Relaxed structures: amorphous Ti60Pb40 oxide

A learned potential made each cell by melting and quenching, and DFT then relaxed it at 0 K.

A cell of the glass, with its volume free (O61Pb15Ti23), relaxed in r2SCAN+rVV10:
99
Lattice="11.2685 0 0 0 11.2685 0 0 0 11.2685" pbc="T T T"
Ti 2.063 2.407 0.019
Ti 0.962 6.563 0.129
O 8.222 1.133 0.158
O 1.413 4.427 0.199
O 9.343 7.695 0.288
Ti 6.075 5.046 0.354
Ti 9.211 5.783 0.537
O 2.777 6.685 0.51
O 5.452 1.377 0.767
O 9.736 3.949 0.783
Ti 6.988 2.18 1.04
O 4.356 4.527 1.061
O 6.161 6.705 1.146
O 5.472 9.271 1.242
Pb 3.96 11.047 1.476
O 0.289 7.031 1.74
O 2.516 2.269 1.802
O 7.094 4.129 1.818
O 10.809 9.815 1.869
Ti 9.86 8.293 2.094
Pb 9.828 1.569 2.337
Ti 6.407 8.147 2.349
O 9.116 6.083 2.36
O 8.061 8.843 2.356
Ti 3.533 3.67 2.464
O 7.513 1.597 2.759
Pb 3.25 7.159 2.952
O 4.918 2.864 3.333
O 2.609 4.887 3.313
O 2.897 9.729 3.291
O 9.647 3.61 3.356
Ti 7.992 4.759 3.371
O 6.857 6.332 3.678
O 5.257 0.213 3.866
O 10.201 8.152 3.923
O 5.482 8.582 3.875
Pb 0.022 6.061 3.966
Ti 6.231 1.9 4.222
Pb 0.613 9.798 4.238
O 7.224 3.582 4.605
Ti 4.043 10.282 4.563
O 1.652 7.776 4.709
Pb 8.117 9.824 4.71
O 10.037 1.341 4.864
Ti 9.987 3.169 5.143
Ti 6.02 7.009 5.141
O 4.192 6.682 5.239
O 2.841 0.239 5.34
Pb 3.041 2.477 5.278
O 9.08 5.146 5.276
O 7.409 0.853 5.656
O 5.28 2.257 5.883
O 0.397 3.449 5.894
O 7.027 8.29 6.012
O 3.957 9.274 6.144
Ti 2.719 7.42 6.227
O 6.306 5.612 6.382
Ti 7.844 4.537 6.506
O 9.534 10.3 6.456
O 8.972 2.897 6.628
O 2.045 5.798 6.61
Ti 9.41 0.749 6.688
Ti 6.46 1.46 7.106
O 2.454 2.16 7.473
Ti 0.709 2.602 7.513
Pb 4.321 5.038 7.546
O 5.259 0.209 7.611
O 11.029 1.073 7.575
O 1.678 8.448 7.58
Pb 5.693 9.148 7.643
Pb 2.726 10.988 7.588
O 6.741 3.252 7.944
Pb 0.17 5.884 7.919
O 3.965 7.268 7.942
O 8.467 5.228 8.071
O 8.09 0.775 8.213
O 0.426 3.826 8.811
Ti 2.537 7.925 9.1
Ti 7.842 3.985 9.331
O 2.138 6.027 9.432
Pb 9.383 8.379 9.428
O 9.298 3.069 9.628
Pb 4.807 1.775 9.802
Ti 8.49 0.072 9.912
O 3.524 9.205 9.85
O 7.507 9.862 9.941
O 10.106 10.507 9.954
O 3.25 3.369 10.097
O 4.964 5.55 10.108
O 0.853 8.113 10.323
O 10.666 5.694 10.511
Ti 10.821 3.67 10.634
Pb 5.629 8.227 10.558
O 2.814 0.877 10.678
O 6.561 3.331 10.711
Ti 3.225 5.137 10.711
O 7.768 5.506 10.657
O 0.286 2.004 11.073
Pb 0.736 10.335 11.184

A cell of the glass, with its volume free (O61Pb15Ti23), relaxed in r2SCAN+rVV10:
99
Lattice="11.3799 0 0 0 11.3799 0 0 0 11.3799" pbc="T T T"
O 8.109 7.872 0.044
Ti 10.421 4.446 0.226
O 8.702 5.09 0.252
O 5.852 0.226 0.456
Pb 2.191 6.659 0.474
O 5.872 5.938 0.644
O 0.761 11.238 0.693
O 3.486 4.692 0.888
O 0.412 5.407 0.885
O 8.789 0.632 1.017
Pb 4.822 9.655 1.006
O 10.591 2.944 1.231
Pb 4.546 1.896 1.414
Pb 9.79 9.665 1.489
O 1.869 9.182 1.597
O 3.333 11.369 1.773
Pb 1.557 3.623 2.275
Ti 1.653 11.118 2.398
O 6.756 2.576 2.588
Pb 9.259 1.916 2.729
O 2.298 6.744 2.861
O 11.005 8.143 2.913
O 10.978 11.355 3.034
Pb 5.158 5.567 3.153
O 8.392 9.498 3.206
Ti 1.304 8.331 3.332
O 1.781 1.173 3.746
Pb 9.789 6.188 3.653
O 4.51 1.699 3.834
O 3.135 4.243 4.048
O 7.387 5.696 4.035
O 1.602 10.064 4.011
Ti 6.265 2.216 4.216
O 0.522 4.923 4.236
Ti 2.062 5.893 4.6
Ti 0.13 0.218 4.769
O 6.995 0.571 4.797
Ti 8.583 9.415 4.918
Ti 3.232 1.072 5.072
O 10.638 1.797 5.053
O 5.681 3.902 5.094
O 4.036 6.256 5.146
O 1.523 7.596 5.11
O 7.884 2.839 5.322
O 9.35 7.835 5.324
Ti 7.595 4.77 5.515
O 9.786 10.847 5.536
Ti 3.93 4.208 5.747
O 6.843 9.338 5.663
O 4.416 11.199 5.668
O 9.41 4.971 5.754
Pb 3.763 8.473 5.817
Ti 8.8 1.334 5.979
O 1.574 0.334 6.202
O 3.441 2.457 6.239
Ti 6.238 10.897 6.249
Pb 11.332 3.675 6.299
O 2.203 5.032 6.449
O 6.964 5.666 7.024
O 7.716 0.287 7.161
O 9.513 2.104 7.399
Pb 9.672 7.109 7.433
O 4.492 4.818 7.544
O 11.197 8.89 7.566
O 4.889 7.77 7.939
O 2.812 9.661 7.868
Ti 2.025 0.281 8.039
O 5.469 10.571 8.011
Ti 2.775 5.518 8.209
Ti 5.798 6.08 8.348
O 1.895 7.089 8.28
O 8.509 8.862 8.264
Pb 9.696 10.744 8.271
Pb 5.499 2.12 8.497
O 1.109 1.779 8.589
Ti 1.224 8.761 8.583
Pb 8.579 3.659 8.843
O 3.466 1.033 8.87
Ti 4.521 9.356 8.884
O 1.953 4.318 9.199
O 7.184 6.978 9.321
O 1.093 10.67 9.37
Ti 2.465 2.593 9.692
O 4.046 6.031 9.735
O 6.355 4.795 9.772
Ti 7.585 8.779 9.899
O 7.468 1.975 10.005
O 10.543 3.767 9.954
O 4.327 3.069 10.19
O 5.802 9.076 10.246
O 8.221 10.523 10.27
O 0.725 8.458 10.432
O 3.367 9.684 10.55
Pb 11.052 1.429 10.671
Ti 4.691 4.829 10.91
Ti 7.514 0.576 11.149
Ti 7.359 6.156 11.051
Ti 1.622 9.861 11.154
O 1.765 2.284 11.252
